Relaxed point defects in Bi4Sb2S9 (C2/c)

Each is one defect in a periodic cell, named by the atoms that it adds and removes. Nearby atoms may have rearranged, and its site needn't be the most stable one. Unless it was free, the lattice is the bulk crystal's, which may come from another functional.

V in place of one Bi atom (Bi23S54Sb12V, atomic moments summing to 1.8 μB), loosely relaxed in r2SCAN+rVV10:
90
Lattice="11.3984 0 0.245 5.6992 11.5477 0.1225 0.2512 0 18.9568" pbc="T T T"
Bi 3.853 3.881 0.418
Bi 9.549 0.083 0.544
Bi 9.513 7.706 0.534
S 5.927 5.089 1.481
S 11.659 1.222 1.608
S 11.624 8.891 1.575
S 7.536 9.559 1.631
S 7.562 1.914 1.654
S 13.241 5.716 1.767
S 3.759 1.122 1.888
S 9.431 5.006 2.052
S 15.116 8.835 2.114
Sb 5.679 0.005 3.038
Sb 5.632 7.699 3.044
Sb 11.338 3.825 3.205
Bi 7.622 11.404 3.531
Bi 7.598 3.751 3.568
Bi 13.308 7.595 3.647
S 4.042 6.411 4.52
S 9.786 10.236 4.622
S 9.724 2.555 4.674
S 5.789 1.816 4.859
S 5.747 9.55 4.86
S 11.473 5.668 4.999
S 1.736 2.499 5.124
S 7.5 6.449 5.201
S 13.269 10.258 5.414
Bi 3.888 3.702 6.146
Bi 9.643 7.648 6.295
Bi 15.366 11.47 6.571
Sb 5.912 7.724 6.681
Sb 11.59 3.874 6.84
Sb 11.601 11.509 6.823
S 7.829 8.882 7.84
S 7.785 1.121 7.918
S 13.53 5.039 7.927
S 3.989 1.915 8.11
S 5.638 5.084 8.147
S 9.728 5.787 8.196
S 11.313 8.992 8.336
S 11.266 1.328 8.544
S 15.56 9.649 8.515
Bi 2.013 0.115 9.293
Bi 7.743 3.944 9.287
Bi 13.478 7.871 9.384
Bi 3.992 3.909 9.9
Bi 9.674 7.634 10.077
Bi 9.587 0.05 10.243
S 6.041 2.698 11.022
S 2.073 2.027 11.099
S 7.683 5.844 11.141
S 11.786 6.43 11.09
S 3.915 6.699 11.294
S 13.238 9.662 11.305
S 6.035 10.704 11.418
S 9.514 2.756 11.451
S 9.159 10.367 11.716
Sb 11.49 3.874 12.573
Sb 5.833 7.87 12.586
Sb 11.137 11.481 12.681
V 1.986 0.457 12.75
Bi 7.724 3.983 13.046
Bi 13.437 7.741 13.114
S 3.771 1.043 14.101
S 9.93 5.046 14.167
S 11.705 1.841 14.25
S 5.907 5.931 14.298
S 15.528 8.973 14.3
S 11.565 9.694 14.452
S 7.584 1.259 14.616
S 13.423 4.975 14.657
S 7.494 9.081 14.707
Bi 4.166 3.831 15.577
Bi 9.778 0.104 15.682
Bi 9.66 7.81 15.697
Sb 11.844 3.698 16.146
Sb 5.963 7.711 16.178
Sb 11.773 11.499 16.294
S 2.353 2.58 17.087
S 7.907 6.543 17.287
S 13.682 10.355 17.371
S 4.097 5.694 17.459
S 9.864 1.95 17.61
S 9.843 9.599 17.633
S 5.748 10.33 17.637
S 5.814 2.593 17.677
S 11.407 6.394 17.713
Bi 7.897 3.802 18.744
Bi 7.876 11.438 18.709
Bi 13.496 7.546 18.816

V in place of one Bi atom (Bi23S54Sb12V, charge -2, atomic moments summing to 2 μB), loosely relaxed in r2SCAN+rVV10:
90
Lattice="11.3984 0 0.245 5.6992 11.5477 0.1225 0.2512 0 18.9568" pbc="T T T"
Bi 3.844 3.932 0.35
Bi 9.52 0.069 0.502
Bi 9.516 7.721 0.486
S 5.931 5.134 1.429
S 11.614 8.922 1.55
S 11.637 1.243 1.582
S 7.534 1.931 1.615
S 7.527 9.564 1.634
S 13.21 5.723 1.747
S 3.732 1.175 1.87
S 9.423 5.067 2.023
S 15.104 8.885 2.106
Sb 5.639 0.045 3.046
Sb 5.603 7.742 3.056
Sb 11.309 3.866 3.201
Bi 7.553 3.759 3.534
Bi 7.582 11.432 3.514
Bi 13.277 7.595 3.628
S 4.012 6.419 4.523
S 9.752 10.263 4.622
S 9.686 2.562 4.651
S 5.779 1.864 4.835
S 5.757 9.571 4.866
S 11.48 5.693 4.987
S 1.738 2.517 5.108
S 7.485 6.437 5.194
S 13.267 10.28 5.362
Bi 3.9 3.726 6.193
Bi 9.64 7.637 6.287
Bi 15.372 11.504 6.547
Sb 5.907 7.693 6.697
Sb 11.562 3.817 6.84
Sb 11.615 11.48 6.815
S 7.83 8.861 7.838
S 7.783 1.138 7.885
S 13.488 4.982 7.96
S 3.977 1.863 8.125
S 5.594 5.112 8.173
S 9.732 5.765 8.185
S 11.363 8.994 8.29
S 11.274 1.323 8.504
S 15.539 9.634 8.481
Bi 7.707 3.988 9.275
Bi 2.001 0.096 9.403
Bi 13.516 7.84 9.379
Bi 3.921 3.768 9.965
Bi 9.681 7.642 10.057
Bi 9.565 0.028 10.204
S 6.053 2.681 11.036
S 7.709 5.872 11.138
S 11.785 6.403 11.085
S 2.116 1.96 11.199
S 3.907 6.65 11.32
S 13.272 9.635 11.287
S 9.505 2.733 11.447
S 5.949 10.662 11.426
S 9.191 10.262 11.747
Sb 5.816 7.898 12.545
Sb 11.505 3.818 12.553
Sb 11.129 11.501 12.671
V 1.936 0.231 12.952
Bi 7.755 3.976 13.057
Bi 13.419 7.698 13.103
S 3.933 1.055 14.193
S 9.955 5.025 14.178
S 11.668 1.816 14.308
S 5.924 5.942 14.288
S 15.512 8.953 14.298
S 11.597 9.686 14.458
S 7.59 1.264 14.571
S 13.432 4.936 14.588
S 7.48 9.175 14.665
Bi 4.188 3.821 15.508
Bi 9.751 0.106 15.66
Bi 9.647 7.865 15.663
Sb 11.845 3.674 16.127
Sb 5.944 7.743 16.135
Sb 11.726 11.52 16.253
S 2.385 2.559 17.057
S 7.892 6.587 17.265
S 4.071 5.752 17.394
S 13.671 10.353 17.387
S 9.851 1.967 17.575
S 5.822 2.642 17.635
S 9.821 9.658 17.581
S 5.751 10.347 17.629
S 11.414 6.467 17.67
Bi 7.911 3.836 18.719
Bi 7.868 11.472 18.719
Bi 13.51 7.6 18.794

V in place of one Bi atom (Bi23S54Sb12V, charge -4), loosely relaxed in r2SCAN+rVV10:
90
Lattice="11.3984 0 0.245 5.6992 11.5477 0.1225 0.2512 0 18.9568" pbc="T T T"
Bi 3.887 3.887 0.41
Bi 9.481 7.67 0.513
Bi 15.111 11.42 0.737
S 5.978 5.062 1.463
S 7.533 1.762 1.589
S 11.53 8.873 1.605
S 11.506 0.995 1.797
S 7.592 9.484 1.776
S 3.632 1.24 1.888
S 13.297 5.7 1.877
S 9.434 4.93 1.964
S 15.017 8.848 2.261
Sb 5.576 0.136 2.958
Sb 11.394 3.779 3.19
Sb 5.58 7.653 3.511
Bi 7.595 3.831 3.568
Bi 7.502 11.304 3.721
Bi 13.194 7.634 3.753
S 9.835 10.196 4.632
S 9.716 2.56 4.69
S 5.702 1.823 4.861
S 11.359 5.604 4.925
S 3.803 6.667 4.913
S 1.721 2.507 5.021
S 5.901 9.575 5.062
S 7.129 5.992 5.163
S 13.141 10.321 5.249
Bi 3.848 3.76 6.153
Bi 9.039 7.41 6.229
Bi 15.211 11.476 6.438
Sb 11.341 11.339 6.71
Sb 11.495 3.815 6.759
S 7.671 1.134 7.816
S 8.176 10.627 7.847
S 13.431 5.009 7.894
S 3.658 1.879 8.111
S 5.559 5.064 8.12
S 9.648 5.67 8.112
S 11.28 8.793 8.074
Sb 7.166 8.428 8.294
S 15.261 9.616 8.34
S 11.181 1.348 8.441
V 1.661 0.641 9.143
Bi 7.657 3.879 9.189
Bi 13.42 7.77 9.175
Bi 3.927 3.866 9.864
Bi 9.587 7.721 9.939
Bi 9.313 0.031 9.99
S 6.116 10.728 10.601
S 2.028 2.044 10.995
S 5.993 2.623 10.97
S 7.644 5.793 11.061
S 12.023 6.044 11.154
S 4.05 6.68 11.176
S 13.186 9.467 11.2
S 9.593 2.82 11.33
S 9.59 10.439 11.345
Sb 5.909 7.799 12.429
Sb 11.548 3.972 12.543
Sb 11.466 11.443 12.633
Bi 2.01 0.049 12.708
Bi 7.786 3.937 12.929
Bi 13.531 7.575 12.988
S 4.147 1.124 14.003
S 9.895 5.113 14.13
S 15.671 9.077 14.064
S 5.898 5.931 14.164
S 11.682 9.607 14.433
S 11.574 1.779 14.529
S 7.69 9.006 14.637
S 7.685 1.216 14.717
S 13.334 4.97 14.744
Bi 4.11 3.866 15.63
Bi 9.791 7.736 15.748
Bi 9.859 0.021 15.792
Sb 6.029 7.714 16.039
Sb 11.736 3.635 16.212
Sb 11.774 11.429 16.249
S 2.331 2.584 17.128
S 7.914 6.473 17.18
S 4.144 5.775 17.451
S 13.627 10.253 17.458
S 5.771 2.561 17.648
S 9.932 1.831 17.729
S 9.78 9.599 17.652
S 5.758 10.153 17.739
S 11.461 6.413 17.801
Bi 7.916 3.673 18.765
Bi 7.808 11.367 18.904
Bi 13.536 7.618 18.972

V in place of one Bi atom (Bi23S54Sb12V, charge -3, atomic moments summing to 2.5 μB), loosely relaxed in r2SCAN+rVV10:
90
Lattice="11.3984 0 0.245 5.6992 11.5477 0.1225 0.2512 0 18.9568" pbc="T T T"
Bi 3.723 3.756 0.402
Bi 9.512 0.085 0.568
S 5.814 4.915 1.55
S 11.625 8.862 1.497
S 11.629 1.205 1.655
S 7.583 9.48 1.66
S 3.806 1.001 1.837
S 13.245 5.701 1.796
S 7.513 1.707 1.869
S 9.358 4.938 2.04
S 15.115 8.89 2.208
Sb 5.615 7.725 3.096
Sb 11.299 3.812 3.185
Sb 11.394 11.434 3.174
Bi 7.638 11.351 3.5
Bi 7.544 3.651 3.602
Bi 13.242 7.615 3.607
S 3.997 6.486 4.604
S 9.74 2.551 4.719
S 9.734 10.183 4.717
S 5.683 1.765 4.84
S 5.814 9.544 4.872
S 11.424 5.687 4.972
S 1.768 2.564 5.091
S 7.529 6.435 5.234
S 13.218 10.231 5.415
Bi 3.901 3.794 6.172
Bi 9.639 7.65 6.341
Bi 15.359 11.464 6.529
Sb 5.91 7.65 6.724
Sb 11.585 3.873 6.808
Sb 11.594 11.536 6.821
S 7.799 1.202 7.816
S 13.508 5.053 7.923
S 7.815 8.834 7.911
S 4.031 1.962 8.085
S 5.635 5.19 8.13
S 9.778 5.797 8.254
S 11.293 1.291 8.408
S 11.353 9.021 8.42
S 15.519 9.65 8.462
Bi 2.057 0.119 9.34
Bi 7.711 4.046 9.286
Bi 13.486 7.886 9.458
Bi 3.932 3.822 9.97
Bi 9.639 7.688 10.12
Bi 9.649 0.081 10.17
S 2.095 2.087 11.023
S 6.062 2.716 10.992
S 11.78 6.492 11.117
S 7.649 5.89 11.194
S 6.027 10.725 11.329
S 9.576 2.8 11.351
S 13.426 9.641 11.387
S 3.906 6.599 11.518
S 9.277 10.407 11.664
Sb 5.599 0.003 12.498
Sb 11.544 3.881 12.564
Sb 5.654 7.861 12.793
V 2.015 0.41 12.86
Bi 7.857 3.957 13.057
Bi 13.32 7.73 13.233
S 4.057 1.22 14.02
S 9.99 5.121 14.108
S 11.648 1.904 14.211
S 6.059 5.89 14.424
S 11.569 9.724 14.382
S 7.793 1.164 14.554
S 13.43 4.942 14.633
S 15.389 8.75 14.627
S 7.083 10.359 14.601
Bi 8.686 8.505 15.117
Bi 4.142 3.72 15.557
Bi 15.703 11.427 15.87
Sb 11.796 3.682 16.107
Sb 11.89 11.503 16.159
Sb 6.352 7.346 16.517
S 2.287 2.432 16.986
S 8.214 5.947 17.35
S 9.585 9.537 17.418
S 13.728 10.298 17.366
S 4.04 5.578 17.516
S 11.647 6.518 17.54
S 9.872 1.881 17.595
S 5.728 2.507 17.687
S 5.68 10.169 17.805
Bi 7.849 11.333 18.724
Bi 7.804 3.684 18.819
Bi 13.632 7.555 18.816
Bi 9.863 7.532 19.149

V in place of one Bi atom (Bi23S54Sb12V, charge -1, atomic moments summing to 2.5 μB), loosely relaxed in r2SCAN+rVV10:
90
Lattice="11.3984 0 0.245 5.6992 11.5477 0.1225 0.2512 0 18.9568" pbc="T T T"
Bi 3.842 3.906 0.373
Bi 9.549 0.065 0.51
Bi 9.523 7.715 0.511
S 5.928 5.089 1.474
S 11.656 1.225 1.601
S 7.551 1.906 1.646
S 11.62 8.895 1.582
S 7.534 9.56 1.638
S 13.217 5.71 1.765
S 3.757 1.134 1.884
S 9.429 5.019 2.05
S 15.116 8.85 2.107
Sb 5.618 7.711 3.055
Sb 11.322 3.823 3.216
Sb 11.359 11.541 3.168
Bi 7.612 11.419 3.522
Bi 7.592 3.742 3.551
Bi 13.312 7.59 3.635
S 4.04 6.411 4.531
S 9.767 10.239 4.628
S 9.712 2.547 4.677
S 5.777 1.82 4.846
S 5.756 9.557 4.855
S 11.481 5.672 4.991
S 1.742 2.508 5.125
S 7.508 6.453 5.188
S 13.255 10.248 5.402
Bi 3.9 3.717 6.197
Bi 9.646 7.642 6.312
Bi 15.363 11.479 6.578
Sb 5.924 7.711 6.686
Sb 11.577 3.855 6.839
Sb 11.602 11.508 6.81
S 7.833 8.881 7.837
S 7.772 1.139 7.892
S 13.506 5.012 7.951
S 3.985 1.901 8.122
S 5.61 5.118 8.151
S 9.738 5.792 8.204
S 11.335 8.996 8.333
S 11.237 1.334 8.507
S 15.551 9.655 8.502
Bi 7.702 3.987 9.268
Bi 1.972 0.128 9.394
Bi 13.501 7.862 9.394
Bi 3.929 3.819 9.964
Bi 9.685 7.665 10.084
Bi 9.575 0.052 10.234
S 6.057 2.697 11.019
S 7.685 5.866 11.142
S 11.795 6.437 11.085
S 2.094 2.027 11.155
S 3.916 6.674 11.304
S 13.264 9.656 11.299
S 9.528 2.763 11.435
S 5.97 10.698 11.425
S 9.191 10.322 11.726
Sb 11.513 3.834 12.573
Sb 5.821 7.886 12.558
Sb 11.133 11.52 12.683
V 1.944 0.32 12.911
Bi 7.754 3.996 13.037
Bi 13.435 7.735 13.104
S 3.928 1.083 14.197
S 9.941 5.056 14.178
S 11.659 1.855 14.295
S 5.902 5.938 14.275
S 15.525 8.971 14.299
S 11.578 9.687 14.444
S 7.613 1.244 14.598
S 13.427 4.964 14.631
S 7.501 9.106 14.684
Bi 4.163 3.794 15.523
Bi 9.778 0.095 15.667
Bi 9.66 7.821 15.682
Sb 11.84 3.702 16.14
Sb 5.965 7.715 16.15
Sb 11.766 11.499 16.26
S 2.366 2.566 17.072
S 7.904 6.544 17.266
S 4.09 5.727 17.441
S 13.703 10.333 17.368
S 9.86 1.946 17.603
S 9.838 9.617 17.619
S 5.774 10.328 17.639
S 5.816 2.607 17.662
S 11.422 6.423 17.708
Bi 7.901 3.798 18.744
Bi 7.892 11.445 18.722
Bi 13.529 7.549 18.811

V in place of one Bi atom (Bi23S54Sb12V, charge +1, atomic moments summing to 0.9 μB), loosely relaxed in r2SCAN+rVV10:
90
Lattice="11.3984 0 0.245 5.6992 11.5477 0.1225 0.2512 0 18.9568" pbc="T T T"
Bi 3.853 3.826 0.443
Bi 9.563 0.073 0.536
Bi 9.522 7.659 0.575
S 5.912 5.048 1.508
S 11.675 1.221 1.575
S 11.63 8.845 1.618
S 7.519 9.536 1.627
S 7.568 1.877 1.696
S 13.262 5.675 1.822
S 3.768 1.064 1.858
S 9.401 4.99 2.09
S 15.12 8.813 2.116
Sb 5.637 7.696 3.041
Sb 11.311 3.817 3.236
Sb 11.376 11.497 3.17
Bi 7.606 11.402 3.505
Bi 7.575 3.724 3.594
Bi 13.322 7.587 3.667
S 4.078 6.423 4.576
S 9.752 10.228 4.645
S 9.707 2.553 4.728
S 5.758 1.783 4.856
S 5.742 9.555 4.855
S 11.451 5.678 5.025
S 1.708 2.505 5.129
S 7.527 6.484 5.234
S 13.204 10.222 5.424
Bi 3.884 3.685 6.12
Bi 9.657 7.69 6.32
Bi 15.309 11.445 6.522
Sb 5.883 7.721 6.661
Sb 11.552 11.517 6.835
Sb 11.603 3.891 6.858
S 7.77 1.122 7.906
S 13.557 5.059 7.924
S 7.805 8.913 7.894
S 3.965 1.908 8.096
S 5.687 5.07 8.071
S 9.739 5.826 8.237
S 11.297 9.012 8.414
S 11.264 1.251 8.472
S 15.51 9.642 8.522
Bi 7.789 3.936 9.247
Bi 7.659 11.531 9.346
Bi 13.482 7.899 9.411
Bi 4.059 3.956 9.828
Bi 9.642 7.627 10.122
Bi 9.555 0.086 10.206
S 1.996 2.165 10.976
S 6.069 2.66 10.959
S 7.634 5.824 11.119
S 11.751 6.429 11.177
S 3.897 6.689 11.337
S 13.239 9.672 11.345
S 9.552 2.811 11.386
S 6.044 10.764 11.405
S 9.081 10.478 11.77
V 1.99 0.664 12.528
Sb 11.472 3.985 12.571
Sb 5.838 7.807 12.617
Sb 11.165 11.536 12.692
Bi 7.696 3.932 12.988
Bi 13.44 7.769 13.169
S 3.705 1.146 13.97
S 11.746 1.787 14.158
S 9.887 5.022 14.167
S 5.915 5.886 14.302
S 15.56 8.958 14.332
S 11.473 9.704 14.429
S 7.547 1.21 14.579
S 13.405 4.979 14.68
S 7.533 9.003 14.748
Bi 4.162 3.825 15.597
Bi 9.778 0.058 15.678
Bi 9.677 7.744 15.74
Sb 11.848 3.649 16.138
Sb 6.001 7.665 16.21
Sb 11.758 11.46 16.298
S 2.343 2.547 17.079
S 7.928 6.474 17.32
S 13.674 10.31 17.33
S 4.097 5.66 17.494
S 9.84 1.926 17.595
S 5.739 10.308 17.609
S 5.813 2.57 17.686
S 9.88 9.545 17.667
S 11.404 6.284 17.783
Bi 7.888 11.398 18.69
Bi 7.892 3.766 18.776
Bi 13.494 7.465 18.845

V in place of one Bi atom (Bi23S54Sb12V, charge +1, atomic moments summing to 1 μB), relaxed in HSE06:
90
Lattice="11.3984 0 0.245 5.6992 11.5477 0.1225 0.2512 0 18.9568" pbc="T T T"
Bi 3.889 3.845 0.421
Bi 9.592 0.079 0.512
Bi 9.552 7.673 0.531
S 5.919 5.046 1.496
S 11.68 1.214 1.553
S 11.627 8.829 1.595
S 7.532 9.556 1.634
S 7.571 1.895 1.701
S 13.265 5.682 1.817
S 3.77 1.08 1.902
S 9.392 4.999 2.128
S 15.118 8.815 2.155
Sb 5.608 7.714 3.07
Sb 11.341 11.508 3.191
Sb 11.272 3.835 3.255
Bi 7.635 11.39 3.485
Bi 7.601 3.703 3.579
Bi 13.348 7.557 3.638
S 4.078 6.435 4.55
S 9.752 10.234 4.62
S 9.71 2.556 4.708
S 5.766 1.749 4.861
S 5.742 9.538 4.853
S 11.442 5.652 5.027
S 1.707 2.514 5.157
S 7.525 6.496 5.27
S 13.206 10.218 5.462
Bi 3.858 3.668 6.136
Bi 9.625 7.682 6.349
Bi 15.28 11.422 6.546
Sb 5.92 7.765 6.646
Sb 11.634 3.911 6.836
Sb 11.594 11.534 6.816
S 7.775 1.135 7.877
S 13.569 5.064 7.879
S 7.806 8.935 7.852
S 3.969 1.929 8.095
S 5.697 5.071 8.081
S 9.734 5.847 8.233
S 11.293 9.012 8.447
S 11.259 1.247 8.497
S 15.483 9.656 8.524
Bi 1.934 0.01 9.236
Bi 7.769 3.967 9.265
Bi 13.436 7.911 9.447
Bi 4.105 3.937 9.798
Bi 9.691 7.619 10.112
Bi 9.581 0.064 10.18
S 6.098 2.666 10.926
S 2.021 2.126 10.978
S 7.646 5.813 11.126
S 11.76 6.437 11.161
S 9.546 2.799 11.412
S 3.888 6.672 11.382
S 13.251 9.66 11.36
S 6.053 10.753 11.378
S 9.054 10.475 11.807
V 1.982 0.646 12.519
Sb 11.443 3.938 12.571
Sb 5.793 7.78 12.622
Sb 11.102 11.529 12.72
Bi 7.717 3.954 12.965
Bi 13.465 7.784 13.16
S 3.684 1.123 13.981
S 9.901 5.007 14.127
S 11.737 1.817 14.154
S 5.91 5.905 14.302
S 15.565 8.961 14.304
S 11.462 9.734 14.429
S 7.568 1.198 14.599
S 13.416 4.975 14.705
S 7.531 8.998 14.776
Bi 4.145 3.847 15.622
Bi 9.748 0.077 15.709
Bi 9.649 7.764 15.757
Sb 11.899 3.614 16.094
Sb 6.021 7.646 16.178
Sb 11.792 11.462 16.259
S 2.356 2.538 17.049
S 7.92 6.476 17.273
S 13.675 10.299 17.289
S 4.102 5.66 17.494
S 9.826 1.905 17.602
S 9.871 9.54 17.65
S 5.737 10.306 17.631
S 5.812 2.573 17.702
S 11.4 6.299 17.797
Bi 7.85 11.386 18.718
Bi 7.858 3.75 18.803
Bi 13.458 7.457 18.866

V in place of one Bi atom (Bi23S54Sb12V, atomic moments summing to 1.8 μB), relaxed in HSE06:
90
Lattice="11.3984 0 0.245 5.6992 11.5477 0.1225 0.2512 0 18.9568" pbc="T T T"
Bi 3.889 3.893 0.395
Bi 9.584 0.087 0.519
Bi 9.546 7.717 0.493
S 5.932 5.085 1.465
S 11.666 1.215 1.59
S 11.619 8.879 1.553
S 7.554 9.578 1.641
S 7.567 1.928 1.663
S 13.246 5.725 1.767
S 3.759 1.132 1.933
S 9.42 5.015 2.094
S 15.111 8.842 2.152
Sb 5.647 0.013 3.066
Sb 5.6 7.725 3.071
Sb 11.301 3.846 3.224
Bi 7.65 11.394 3.515
Bi 7.621 3.729 3.553
Bi 13.333 7.571 3.62
S 4.042 6.427 4.498
S 9.785 10.245 4.604
S 9.726 2.564 4.653
S 5.798 1.78 4.862
S 5.751 9.53 4.86
S 11.474 5.642 5
S 1.737 2.512 5.15
S 7.499 6.46 5.225
S 13.27 10.253 5.448
Bi 3.869 3.685 6.169
Bi 9.615 7.632 6.318
Bi 15.34 11.456 6.592
Sb 5.948 7.75 6.659
Sb 11.624 3.892 6.818
Sb 11.642 11.529 6.802
S 7.834 8.896 7.795
S 7.789 1.137 7.883
S 13.542 5.042 7.888
S 3.992 1.929 8.108
S 5.651 5.083 8.154
S 9.725 5.808 8.196
S 11.314 8.983 8.359
S 15.543 9.671 8.511
S 11.247 1.327 8.554
Bi 1.975 0.142 9.313
Bi 7.718 3.97 9.306
Bi 13.441 7.887 9.413
Bi 4.032 3.885 9.87
Bi 9.716 7.63 10.059
Bi 9.617 0.039 10.214
S 6.065 2.701 10.991
S 2.081 2.027 11.073
S 11.799 6.439 11.069
S 7.693 5.832 11.154
S 3.906 6.68 11.341
S 13.254 9.652 11.316
S 6.037 10.692 11.384
S 9.514 2.747 11.487
S 9.149 10.363 11.748
Sb 11.457 3.843 12.594
Sb 5.787 7.827 12.594
V 1.977 0.438 12.724
Sb 11.084 11.493 12.707
Bi 7.75 3.999 13.023
Bi 13.455 7.765 13.101
S 3.771 1.046 14.102
S 9.935 5.041 14.136
S 11.687 1.876 14.256
S 5.898 5.947 14.3
S 15.533 8.973 14.274
S 11.545 9.724 14.442
S 7.609 1.239 14.644
S 13.421 4.976 14.691
S 7.49 9.072 14.735
Bi 4.139 3.845 15.596
Bi 9.752 0.108 15.721
Bi 9.631 7.834 15.712
Sb 11.879 3.677 16.124
Sb 5.986 7.688 16.152
Sb 11.802 11.484 16.25
S 2.355 2.569 17.057
S 7.905 6.537 17.24
S 13.687 10.335 17.329
S 4.099 5.688 17.46
S 9.853 1.927 17.618
S 9.833 9.591 17.622
S 5.809 2.594 17.693
S 11.407 6.404 17.729
S 5.755 10.324 17.666
Bi 7.848 11.427 18.744
Bi 7.859 3.781 18.773
Bi 13.465 7.533 18.838

V in place of one Bi atom (Bi23S54Sb12V, charge -1, atomic moments summing to 2.6 μB), relaxed in HSE06:
90
Lattice="11.3984 0 0.245 5.6992 11.5477 0.1225 0.2512 0 18.9568" pbc="T T T"
Bi 3.878 3.915 0.357
Bi 9.582 0.075 0.489
Bi 9.558 7.728 0.48
S 5.931 5.087 1.446
S 11.626 8.888 1.549
S 11.659 1.214 1.582
S 7.558 1.926 1.646
S 7.555 9.581 1.645
S 13.233 5.728 1.76
S 3.748 1.149 1.931
S 9.42 5.026 2.087
S 15.11 8.856 2.155
Sb 5.629 0.014 3.061
Sb 5.593 7.733 3.076
Sb 11.293 3.848 3.222
Bi 7.614 3.729 3.531
Bi 7.639 11.405 3.511
Bi 13.329 7.573 3.613
S 4.036 6.429 4.497
S 9.715 2.566 4.641
S 9.773 10.25 4.598
S 5.789 1.789 4.851
S 5.76 9.528 4.859
S 11.48 5.641 4.994
S 1.742 2.523 5.147
S 7.507 6.457 5.213
S 13.262 10.261 5.426
Bi 3.88 3.703 6.217
Bi 9.623 7.625 6.33
Bi 15.349 11.469 6.594
Sb 5.959 7.728 6.666
Sb 11.611 3.872 6.817
Sb 11.64 11.53 6.788
S 7.837 8.887 7.797
S 7.781 1.155 7.851
S 13.513 5.014 7.915
S 3.985 1.913 8.109
S 5.595 5.116 8.179
S 9.732 5.811 8.201
S 11.335 8.982 8.35
S 11.241 1.314 8.534
S 15.528 9.673 8.493
Bi 7.658 4.006 9.283
Bi 1.953 0.141 9.437
Bi 13.461 7.87 9.413
Bi 3.955 3.781 9.94
Bi 9.727 7.66 10.064
Bi 9.602 0.045 10.201
S 6.067 2.691 10.994
S 2.103 2.021 11.148
S 11.805 6.446 11.061
S 7.698 5.847 11.151
S 3.903 6.653 11.344
S 13.274 9.639 11.304
S 5.971 10.693 11.398
S 9.527 2.751 11.473
S 9.18 10.313 11.767
Sb 11.488 3.807 12.586
Sb 5.774 7.838 12.566
Sb 11.083 11.505 12.703
V 1.941 0.308 12.922
Bi 7.785 4.01 13.015
Bi 13.452 7.755 13.093
S 9.952 5.049 14.135
S 3.929 1.087 14.199
S 11.648 1.9 14.301
S 5.909 5.962 14.284
S 15.531 8.968 14.273
S 11.573 9.714 14.441
S 7.621 1.239 14.636
S 13.421 4.96 14.673
S 7.495 9.1 14.714
Bi 4.142 3.81 15.546
Bi 9.744 0.104 15.702
Bi 9.63 7.852 15.694
Sb 11.867 3.685 16.125
Sb 5.989 7.695 16.132
Sb 11.79 11.487 16.229
S 2.367 2.564 17.034
S 7.907 6.539 17.224
S 13.708 10.321 17.325
S 4.083 5.702 17.432
S 9.851 1.927 17.605
S 9.833 9.603 17.616
S 5.809 2.611 17.678
S 11.424 6.439 17.717
S 5.776 10.327 17.669
Bi 7.864 3.785 18.765
Bi 13.499 7.544 18.829
Bi 7.861 11.434 18.751

V in place of one Bi atom (Bi23S54Sb12V, charge -3, atomic moments summing to 2.6 μB), relaxed in HSE06:
90
Lattice="11.3984 0 0.245 5.6992 11.5477 0.1225 0.2512 0 18.9568" pbc="T T T"
Bi 3.771 3.793 0.381
Bi 9.545 0.098 0.562
S 11.622 8.853 1.449
S 5.833 4.924 1.524
S 11.638 1.189 1.647
S 7.59 9.5 1.666
S 13.245 5.729 1.784
S 3.799 1.012 1.886
S 7.508 1.723 1.876
S 9.348 4.938 2.072
S 15.104 8.899 2.249
Sb 5.565 7.731 3.124
Sb 11.262 3.834 3.199
Sb 11.359 11.452 3.2
Bi 7.664 11.334 3.493
Bi 7.568 3.629 3.583
Bi 13.247 7.603 3.58
S 3.969 6.5 4.575
S 9.743 2.568 4.696
S 9.737 10.193 4.691
S 5.696 1.729 4.85
S 5.805 9.517 4.876
S 11.42 5.661 4.97
S 1.771 2.578 5.11
S 7.521 6.45 5.253
S 13.219 10.24 5.448
Bi 3.888 3.777 6.184
Bi 9.613 7.63 6.355
Bi 15.344 11.45 6.546
Sb 5.931 0.004 6.687
Sb 5.95 7.684 6.707
Sb 11.618 3.892 6.781
S 7.808 1.206 7.783
S 13.518 5.056 7.879
S 7.821 8.85 7.866
S 4.029 1.986 8.073
S 5.631 5.194 8.146
S 9.761 5.812 8.235
S 11.284 1.278 8.43
S 11.367 8.992 8.431
S 15.494 9.668 8.457
Bi 7.662 4.064 9.299
Bi 2.026 0.137 9.374
Bi 13.461 7.873 9.49
Bi 3.953 3.803 9.943
Bi 9.67 0.069 10.144
Bi 9.694 7.674 10.089
S 2.118 2.083 11.019
S 6.058 2.72 10.965
S 11.777 6.477 11.083
S 7.663 5.872 11.192
S 6.03 10.722 11.297
S 9.571 2.8 11.396
S 13.428 9.612 11.387
S 3.896 6.575 11.589
S 9.284 10.388 11.677
Sb 11.516 3.854 12.581
Sb 11.248 11.539 12.629
Sb 5.618 7.847 12.824
V 2.009 0.389 12.858
Bi 7.871 3.991 13.036
Bi 13.331 7.745 13.231
S 4.07 1.193 14.036
S 9.991 5.116 14.071
S 11.641 1.931 14.229
S 6.076 5.931 14.438
S 11.577 9.753 14.375
S 7.813 1.162 14.598
S 15.359 8.759 14.595
S 7.03 10.312 14.604
S 13.432 4.931 14.661
Bi 8.684 8.542 15.127
Bi 4.127 3.737 15.585
Bi 15.664 11.455 15.912
Sb 11.834 3.671 16.088
Sb 11.913 11.504 16.126
Sb 6.446 7.305 16.513
S 2.298 2.45 16.958
S 8.259 5.895 17.31
S 13.725 10.303 17.335
S 9.56 9.525 17.409
S 4.045 5.576 17.507
S 11.67 6.544 17.548
S 9.876 1.869 17.618
S 5.718 2.513 17.707
S 5.667 10.162 17.845
Bi 7.806 11.304 18.743
Bi 7.771 3.672 18.828
Bi 13.621 7.568 18.831
Bi 9.89 7.538 19.101
